Relaxed surfaces of TaMo5Te8H (P31)

Miller indices refer to the conventional cell with roughly a = 10.4 Å, c = 11.9 Å. A slab's termination, or an adsorbate's site, needn't be the most stable one. Unless it was free, the lattice is the bulk crystal's, which may come from another functional.

A (10-11) slab (6 H, 30 Mo, 6 Ta and 48 Te atoms), relaxed in r2SCAN with the first 30 atoms held:
90
Lattice="10.4106 0 0 5.2053 14.9847 0 0 0 27.6217" pbc="T T F"
Te 6.671 1.851 11
Te 6.699 11.823 11.032
Te 11.916 6.751 11.057
Te 10.055 3.544 11.941
Te 4.875 8.583 11.895
Mo 9.38 6.194 12.032
Mo 4.163 11.267 12.036
Te 10.047 13.519 11.958
Mo 4.108 1.232 12.084
Te 13.901 13.888 12.233
Te 3.428 3.875 12.263
Te 8.697 8.849 12.291
Te 1.579 0.351 12.924
Te 6.848 5.368 12.97
Te 12.099 10.362 12.963
Te 5.357 1.501 14.651
Te 10.539 6.494 14.656
Te 5.267 11.489 14.668
Te 8.737 2.98 15.343
Te 3.435 8.002 15.308
Te 8.65 12.933 15.392
Ta 2.826 0.639 15.466
Mo 8.002 5.657 15.565
Te 7.327 8.292 15.642
Mo 13.152 10.651 15.589
Te 2.051 3.279 15.735
Te 12.479 13.298 15.704
Te 5.417 5.066 16.549
Te 0.269 0.036 16.611
Te 10.638 10.051 16.564
Te 5.173 1.916 7.449
Te 10.471 6.918 7.417
Te 5.243 11.877 7.415
Te 8.592 13.499 8.042
Te 8.603 3.423 8.129
Te 3.478 8.442 8.106
Ta 8.058 6.069 8.321
Mo 2.757 1.117 8.441
Mo 13.239 11.083 8.391
Te 12.52 13.708 8.412
Te 2.063 3.748 8.478
Te 7.249 8.709 8.523
Te 10.648 10.478 9.244
Te 0.241 0.484 9.28
Te 5.488 5.456 9.293
Ta 5.109 0.04 9.603
Mo 10.257 5.146 9.627
Mo 5.07 10.198 9.586
Mo 14.776 12.832 9.833
Mo 4.337 2.889 9.916
Mo 9.647 7.859 9.917
H 3.522 1.129 10.214
H 8.673 6.16 10.185
H 13.855 11.111 10.232
Ta 12.893 9.364 10.52
Mo 7.759 14.429 10.54
Mo 7.809 4.436 10.587
Mo 1.88 2.121 10.799
Mo 12.295 12.202 10.777
Mo 7.129 7.161 10.855
Mo 10.274 4.754 16.806
Ta 5.107 9.62 16.797
Mo 10.266 14.689 16.829
Mo 4.4 2.438 17.115
Mo 9.567 7.415 17.057
Mo 4.33 12.435 17.086
H 3.462 0.712 17.358
H 8.64 5.663 17.4
H 13.91 10.671 17.38
Ta 7.639 3.94 17.712
Mo 12.929 9.013 17.757
Mo 7.777 13.989 17.784
Mo 7.114 6.765 18.002
Mo 12.307 11.675 18.015
Mo 1.925 1.722 18.07
Te 11.896 6.402 18.33
Te 6.674 11.392 18.315
Te 6.686 1.328 18.355
Te 10.079 3.137 19.123
Mo 4.154 0.731 19.187
Mo 9.361 5.812 19.18
Te 4.86 8.102 19.165
Mo 4.118 10.77 19.214
Te 10.054 13.079 19.16
Te 8.755 8.406 19.489
Te 13.905 13.373 19.512
Te 3.55 3.342 19.56
Te 6.986 4.971 20.204
Te 12.129 9.978 20.194
Te 6.957 14.963 20.216

A (10-11) slab (6 H, 30 Mo, 6 Ta and 48 Te atoms), relaxed in r2SCAN with the first 36 atoms held:
90
Lattice="10.4106 0 0 5.2053 14.9847 0 0 0 29.3105" pbc="T T F"
H 3.5 1.128 11.891
H 8.668 6.146 11.861
H 13.859 11.11 11.902
Ta 12.901 9.365 12.201
Mo 7.766 14.426 12.242
Mo 7.81 4.425 12.281
Mo 1.883 2.119 12.499
Mo 7.131 7.159 12.548
Mo 12.307 12.197 12.479
Te 6.671 1.851 12.688
Te 11.916 6.751 12.746
Te 6.699 11.823 12.72
Te 10.055 3.544 13.63
Te 4.875 8.583 13.584
Te 10.047 13.519 13.647
Mo 9.38 6.194 13.72
Mo 4.163 11.267 13.725
Mo 4.108 1.232 13.773
Te 13.901 13.888 13.922
Te 3.428 3.875 13.952
Te 8.697 8.849 13.979
Te 1.579 0.351 14.612
Te 6.848 5.368 14.659
Te 12.099 10.362 14.651
Te 5.357 1.501 16.34
Te 10.539 6.494 16.344
Te 5.267 11.489 16.357
Te 8.737 2.98 17.031
Te 3.435 8.002 16.996
Te 8.65 12.933 17.081
Ta 2.826 0.639 17.155
Mo 8.002 5.657 17.253
Te 7.327 8.292 17.331
Mo 13.152 10.651 17.277
Te 2.051 3.279 17.424
Te 12.479 13.298 17.393
Te 7.344 14.856 7.769
Te 10.473 6.895 9.107
Te 5.227 11.881 9.078
Te 5.206 1.911 9.156
Te 8.583 3.416 9.821
Te 3.474 8.449 9.789
Te 8.655 13.308 9.833
Ta 8.049 6.072 10.014
Mo 2.708 1.053 10.068
Mo 13.232 11.101 10.081
Te 12.529 13.72 10.113
Te 2.046 3.705 10.159
Te 7.25 8.712 10.209
Te 10.649 10.473 10.934
Te 5.485 5.451 10.99
Te 0.204 0.501 11.083
Ta 5.105 0.083 11.261
Mo 10.255 5.14 11.319
Mo 5.071 10.202 11.271
Mo 14.778 12.826 11.512
Mo 4.317 2.872 11.591
Mo 9.637 7.854 11.601
Te 0.259 0.028 18.296
Te 10.633 10.023 18.272
Te 5.421 5.044 18.415
Ta 5.11 9.663 18.439
Mo 10.275 4.768 18.501
Mo 10.259 14.684 18.524
Mo 9.568 7.404 18.75
Mo 4.376 2.423 18.8
Mo 4.318 12.428 18.778
H 3.454 0.707 19.043
H 8.586 5.673 19.087
H 13.905 10.664 19.076
Ta 7.753 3.888 19.345
Mo 12.926 9.006 19.444
Mo 7.783 13.998 19.489
Mo 7.103 6.835 19.603
Mo 12.304 11.671 19.712
Mo 1.916 1.687 19.767
Te 6.673 11.391 20.003
Te 6.697 1.342 20.058
Te 11.909 6.388 20.057
Mo 9.396 5.766 20.802
Te 4.865 8.078 20.81
Mo 4.155 0.731 20.875
Mo 4.128 10.749 20.899
Te 10.051 13.078 20.854
Te 9.986 3.157 20.955
Te 3.517 3.346 21.241
Te 13.91 13.342 21.224
Te 8.673 8.297 21.27
Te 12.131 9.965 21.885
Te 6.963 14.973 21.928

A (01-12) slab (9 H, 45 Mo, 9 Ta and 72 Te atoms), relaxed in r2SCAN with the first 63 atoms held:
135
Lattice="10.4106 0 0 0 21.6425 0 0 0 30.6229" pbc="T T F"
Mo 2.561 8.754 11.998
Mo 2.605 16.007 12.008
Ta 2.49 1.502 12.067
Te 8.695 10.462 12.436
Te 8.697 3.308 12.476
Te 8.634 17.708 12.457
Te 4.875 2.929 12.765
Te 7.327 6.687 12.832
Te 4.842 10.21 12.82
Te 7.274 13.963 12.818
Te 4.85 17.406 12.807
Te 7.257 21.209 12.846
Te 3.435 6.37 13.142
Te 3.445 13.673 13.201
Te 3.531 20.835 13.167
Mo 9.611 0.988 13.599
Mo 9.558 8.131 13.621
Mo 9.526 15.408 13.584
Mo 7.131 1.98 14.248
Mo 7.102 9.123 14.21
Mo 7.088 16.362 14.296
Te 1.505 2.202 14.644
Te 1.494 9.386 14.569
Te 1.466 16.567 14.553
Te 0.129 5.809 14.686
Te 0.061 13.036 14.685
Te 0.152 20.233 14.685
Mo 9.38 3.208 15.142
Mo 9.369 10.422 15.063
Mo 9.314 17.686 15.106
H 8.668 1.355 15.301
H 8.654 8.612 15.329
H 8.705 15.815 15.322
Mo 8.002 6.766 15.468
Mo 7.947 14.005 15.467
Ta 8.031 21.098 15.497
Te 6.848 4.194 15.911
Te 6.893 11.401 15.912
Te 6.784 18.577 15.936
Te 5.475 0.634 16.031
Te 5.417 7.784 15.999
Te 5.432 15.014 16.007
Mo 10.259 0.864 16.339
Mo 10.269 8.039 16.296
Ta 10.3 15.298 16.436
Mo 7.81 1.876 16.994
Mo 7.766 16.265 16.984
Ta 7.695 9.014 17.053
Te 3.428 3.577 17.443
Te 3.49 17.974 17.422
Te 3.492 10.82 17.462
Te 10.055 3.275 17.793
Te 2.051 7.079 17.832
Te 10.08 10.441 17.751
Te 2.121 14.199 17.818
Te 10.047 17.721 17.806
Te 2.069 21.474 17.804
Te 8.64 13.882 18.128
Te 8.737 6.704 18.153
Te 8.65 21.184 18.187
Mo 4.321 1.277 18.57
Mo 4.405 8.499 18.585
Mo 4.353 15.643 18.607
Te 3.466 2.843 7.435
Te 3.335 10.103 7.459
Te 3.353 17.347 7.484
Te 2.054 6.528 7.807
Te 2.009 13.756 7.841
Te 2.128 20.928 7.78
Mo 4.286 7.867 8.644
Mo 4.314 15.1 8.642
Mo 4.343 0.581 8.686
Mo 1.956 1.568 9.278
Te 6.658 1.794 9.437
Mo 1.924 8.777 9.356
Te 6.635 8.986 9.434
Mo 1.93 16.045 9.374
Te 6.64 16.19 9.469
Te 5.301 5.485 9.677
Te 5.372 12.695 9.672
Te 5.357 19.89 9.704
Mo 4.192 2.881 10.096
Mo 4.123 10.139 10.11
Mo 4.15 17.306 10.141
H 3.474 1.062 10.378
H 3.533 8.265 10.382
H 3.497 15.429 10.363
Mo 2.804 6.434 10.468
Ta 2.861 13.531 10.505
Mo 2.825 20.856 10.462
Te 1.61 3.856 10.805
Te 1.534 11.025 10.841
Te 1.585 18.306 10.848
Te 0.212 0.265 10.976
Te 0.232 7.456 11.02
Te 0.241 14.695 11.033
Mo 5.109 0.54 11.32
Mo 5.095 15.044 11.408
Ta 5.16 7.842 11.473
Mo 1.896 9.492 19.206
Mo 1.867 16.594 19.157
Mo 1.845 2.201 19.262
Te 6.668 2.471 19.558
Te 6.701 16.925 19.586
Te 6.707 9.698 19.661
Te 5.372 6.122 19.797
Te 5.371 13.336 19.778
Te 5.331 20.567 19.799
Mo 4.125 17.967 20.042
Mo 4.039 3.588 20.107
Mo 4.139 10.737 20.141
H 3.472 1.704 20.279
H 3.422 8.87 20.253
H 3.414 16.154 20.284
Mo 2.795 14.296 20.449
Mo 2.728 21.526 20.433
Ta 2.777 6.965 20.471
Te 1.525 4.462 20.927
Te 1.594 11.74 20.889
Te 1.653 18.926 20.889
Te 0.257 0.91 21.101
Te 0.296 8.232 21.126
Te 0.242 15.398 21.08
Mo 5.014 15.608 21.238
Mo 4.98 8.418 21.318
Ta 5.03 1.219 21.373
Mo 2.532 2.137 21.918
Mo 2.602 9.438 21.917
Ta 2.541 16.531 21.997
Te 4.785 3.515 22.833
Te 4.818 10.709 22.821
Te 4.843 17.916 22.769
Te 3.486 21.473 23.137
Te 3.42 7.135 23.184
Te 3.587 14.29 23.159

A (20-21) slab (9 H, 45 Mo, 9 Ta and 72 Te atoms), relaxed in r2SCAN with the first 91 atoms held:
135
Lattice="10.4106 0 0 5.2053 25.5794 0 0 0 31.8687" pbc="T T F"
Te 5.267 14.642 11.669
H 13.859 24.225 11.719
Te 8.65 16.231 11.957
Mo 12.307 25.43 11.967
Mo 4.108 4.073 12.077
Te 12.479 16.67 12.154
Mo 9.611 21.027 12.339
Te 6.699 25.139 12.304
Te 5.475 18.578 12.539
Ta 12.901 22.635 12.497
Te 4.842 1.449 12.715
Mo 13.152 14.097 12.788
Mo 10.259 18.329 12.832
Te 8.695 1.88 12.875
Te 1.579 3.463 13.13
Te 10.539 9.846 13.063
H 8.668 19.45 13.078
Te 3.435 11.476 13.264
Mo 14.574 24.889 13.424
Te 7.327 11.849 13.503
Mo 7.131 20.616 13.451
Mo 4.321 16.246 13.734
Te 11.916 20.28 13.756
Te 10.638 13.797 13.893
Mo 7.81 17.917 13.965
Te 4.875 22.274 14.044
Mo 8.002 9.298 14.171
Ta 5.095 13.442 14.265
Te 8.697 22.641 14.349
Te 5.357 5.053 14.464
H 3.5 14.644 14.519
Te 12.099 24.282 14.568
Te 8.737 6.668 14.711
Mo 12.293 15.766 14.823
Mo 9.38 20.02 14.848
Te 2.051 7.064 15.004
Mo 9.558 11.404 15.087
Te 6.671 15.562 15.08
Te 5.417 9.009 15.281
Mo 12.972 13.124 15.33
Ta 2.826 4.455 15.489
Te 10.055 17.452 15.507
Mo 10.269 8.776 15.596
Te 13.839 17.86 15.723
Te 0.061 0.264 15.887
H 8.654 9.847 15.938
Te 6.848 19.491 15.981
Te 3.445 1.853 16.175
Mo 7.102 11.052 16.186
Mo 4.108 15.274 16.295
Te 7.274 2.291 16.372
Te 11.905 10.761 16.522
Mo 4.405 6.648 16.557
Ta 7.695 8.256 16.716
Te 10.68 4.199 16.758
Te 4.842 12.649 16.934
Mo 13.152 25.298 17.006
Mo 5.053 3.95 17.051
Te 8.695 13.08 17.094
H 3.462 5.072 17.296
Te 11.99 14.664 17.349
Te 10.539 21.047 17.281
Te 13.845 22.677 17.483
Mo 9.369 10.511 17.643
Mo 1.926 6.237 17.67
Te 7.327 23.05 17.722
Mo 9.526 1.868 17.952
Te 6.71 5.902 17.975
Te 10.638 24.997 18.111
Mo 2.605 3.539 18.183
Te 10.08 7.895 18.263
Mo 8.002 20.499 18.389
Ta 5.095 24.643 18.484
Te 3.492 8.262 18.568
H 8.705 0.266 18.738
Te 5.357 16.254 18.683
Te 6.893 9.903 18.786
Te 8.737 17.868 18.93
Mo 7.088 1.388 19.042
Mo 4.175 5.642 19.067
Te 12.462 18.265 19.223
Te 1.466 1.184 19.299
Mo 9.558 22.604 19.306
Te 5.417 20.209 19.5
Mo 12.972 24.325 19.549
Te 4.85 3.073 19.726
Ta 13.237 15.656 19.707
Mo 10.269 19.977 19.815
Te 8.634 3.481 19.942
Te 1.642 5.113 20.2
H 8.654 21.048 20.157
Te 5.174 3.488 7.445
Te 1.998 5.508 8.075
Mo 2.787 2.937 8.598
Te 5.244 24.174 8.817
Te 3.414 0.347 8.963
Te 7.303 0.63 9.268
Te 10.646 2.568 9.586
Mo 4.28 5.003 9.559
Mo 13.24 23.68 9.971
Ta 5.18 2.257 10.105
Te 10.433 19.405 10.213
H 3.528 3.396 10.316
Te 13.884 21.069 10.439
Mo 1.896 4.482 10.609
Te 6.628 4.501 10.821
Te 7.229 21.415 10.764
Mo 9.581 0.192 10.871
Te 10.646 23.35 10.973
Mo 2.572 1.88 11.122
Ta 8.033 18.818 11.348
Mo 5.069 23.167 11.377
Te 3.285 6.655 11.456
Mo 9.327 0.891 20.441
Mo 7.108 22.257 20.408
Te 3.519 13.051 20.481
Mo 4.421 17.875 20.768
Te 11.896 21.988 20.813
Ta 7.646 19.462 20.934
Te 10.726 15.305 21.073
Te 4.867 23.889 21.183
Mo 5.041 15.199 21.255
Te 8.755 24.246 21.366
H 3.459 16.297 21.5
Te 6.933 0.369 21.607
Mo 9.365 21.675 21.808
Mo 12.341 17.474 21.862
Te 6.723 17.097 22.265
Mo 13.011 14.805 22.394
Te 10.071 19.081 22.501
Te 13.973 19.415 22.865
Te 6.995 21.16 23.031
Mo 4.172 16.803 23.248
Te 4.879 14.228 23.83
Te 12.194 16.361 24.454

A (10-12) slab (9 H, 45 Mo, 9 Ta and 72 Te atoms), relaxed in r2SCAN with the first 94 atoms held:
135
Lattice="10.4106 0 0 0 21.6425 0 0 0 33.9031" pbc="T T F"
Mo 7.81 1.253 11.785
Mo 2.796 8.272 11.898
H 8.668 3.016 11.962
Mo 4.108 19.389 12.13
Mo 9.611 4.727 12.285
Te 8.64 10.569 12.436
Te 0.212 7.388 12.63
Te 1.579 18.278 12.628
Mo 5.064 7.015 12.749
Te 2.121 10.731 12.849
Te 10.055 21.616 12.764
Mo 7.131 3.743 12.947
Te 1.505 3.292 12.998
Te 0.061 14.07 12.994
Te 3.428 0.179 13.178
Ta 2.49 5.938 13.353
Mo 7.947 12.974 13.583
Mo 9.38 2.443 13.731
H 3.448 7.683 13.652
Mo 4.353 9.444 13.873
Te 3.445 15.191 14.156
Te 6.848 1.351 14.342
Te 5.432 12.084 14.303
Te 4.875 4.741 14.398
Ta 10.3 11.578 14.398
Mo 1.897 8.516 14.558
Te 7.274 15.431 14.572
Te 5.357 18.787 14.64
Te 6.699 8.083 14.661
Te 8.697 4.86 14.859
Mo 7.766 10.698 15.076
Ta 2.826 17.703 15.121
H 8.705 12.405 15.307
Mo 4.163 7.225 15.424
Mo 9.526 14.164 15.607
Te 8.737 19.953 15.784
Te 1.688 6.063 15.996
Te 0.269 16.754 16.001
Te 10.047 9.375 16.099
Mo 5.053 16.38 16.093
Mo 7.088 13.137 16.21
Te 0.129 1.852 16.306
Te 1.466 12.821 16.299
Te 2.051 20.103 16.254
Te 3.49 9.631 16.481
Mo 2.605 15.384 16.771
Mo 8.002 0.76 16.884
H 3.462 17.147 16.948
Mo 9.314 11.877 17.116
Mo 4.405 18.858 17.271
Te 3.435 3.057 17.422
Te 6.784 10.766 17.614
Te 5.417 21.519 17.616
Mo 10.269 21.146 17.735
Te 7.327 3.22 17.835
Te 4.85 14.104 17.75
Mo 1.926 17.874 17.933
Te 5.267 6.559 17.98
Te 6.71 17.423 17.984
Te 8.634 14.31 18.164
Ta 7.695 20.069 18.339
H 8.654 0.172 18.639
Mo 2.742 5.462 18.569
Mo 4.175 16.573 18.717
Mo 9.558 1.932 18.859
Te 8.65 7.679 19.143
Te 0.227 4.572 19.289
Te 1.642 15.482 19.328
Ta 5.095 4.067 19.384
Te 10.08 18.872 19.384
Mo 7.102 1.004 19.544
Te 1.494 0.572 19.647
Te 2.069 7.92 19.558
Te 0.152 11.276 19.626
Te 3.492 18.991 19.845
Mo 2.561 3.186 20.062
Ta 8.031 10.192 20.107
H 3.5 4.893 20.293
Mo 9.369 21.356 20.41
Mo 4.321 6.652 20.593
Te 3.531 12.441 20.77
Te 5.475 9.242 20.987
Te 6.893 20.194 20.982
Te 4.842 1.863 21.085
Mo 10.259 8.869 21.079
Mo 1.883 5.625 21.196
Te 7.257 12.592 21.24
Te 6.671 5.31 21.285
Te 5.334 15.983 21.292
Te 8.695 2.119 21.467
Mo 7.81 7.872 21.757
H 8.668 9.635 21.934
Mo 2.796 14.891 21.87
Mo 4.108 4.365 22.102
Te 3.444 18.129 7.466
Te 5.226 21.537 7.938
Mo 2.748 20.534 8.665
Te 8.636 1.1 9.143
Te 0.302 19.515 9.234
Ta 5.06 19.187 9.416
Te 2.086 1.346 9.557
Te 0.054 4.672 9.627
Mo 2.582 18.279 10.112
Ta 8.061 3.539 10.18
H 3.517 19.958 10.348
Mo 4.344 0.066 10.637
Te 3.463 5.88 10.761
Te 5.495 2.661 10.901
Te 4.88 16.932 10.969
Mo 10.264 2.256 11.116
Te 7.232 5.971 11.238
Mo 1.873 20.688 11.203
Te 5.22 9.339 11.271
Te 6.694 20.32 11.316
Mo 9.604 11.349 22.261
Te 1.708 3.282 22.678
Te 0.195 14.038 22.655
Te 10.07 6.572 22.761
Mo 5.109 13.571 22.751
Mo 7.13 10.339 22.928
Te 1.488 9.885 23.041
Te 2.064 17.302 23.021
Te 3.484 6.737 23.188
Ta 2.441 12.527 23.329
H 3.461 14.237 23.581
Mo 9.371 9.055 23.653
Mo 4.326 15.988 23.815
Te 6.975 7.98 24.369
Te 4.896 11.313 24.409
Mo 1.971 15.025 24.538
Te 6.662 14.821 24.658
Te 8.751 11.402 24.859
Mo 4.211 13.814 25.321
Te 1.81 12.691 26.058
Te 3.546 16.209 26.427
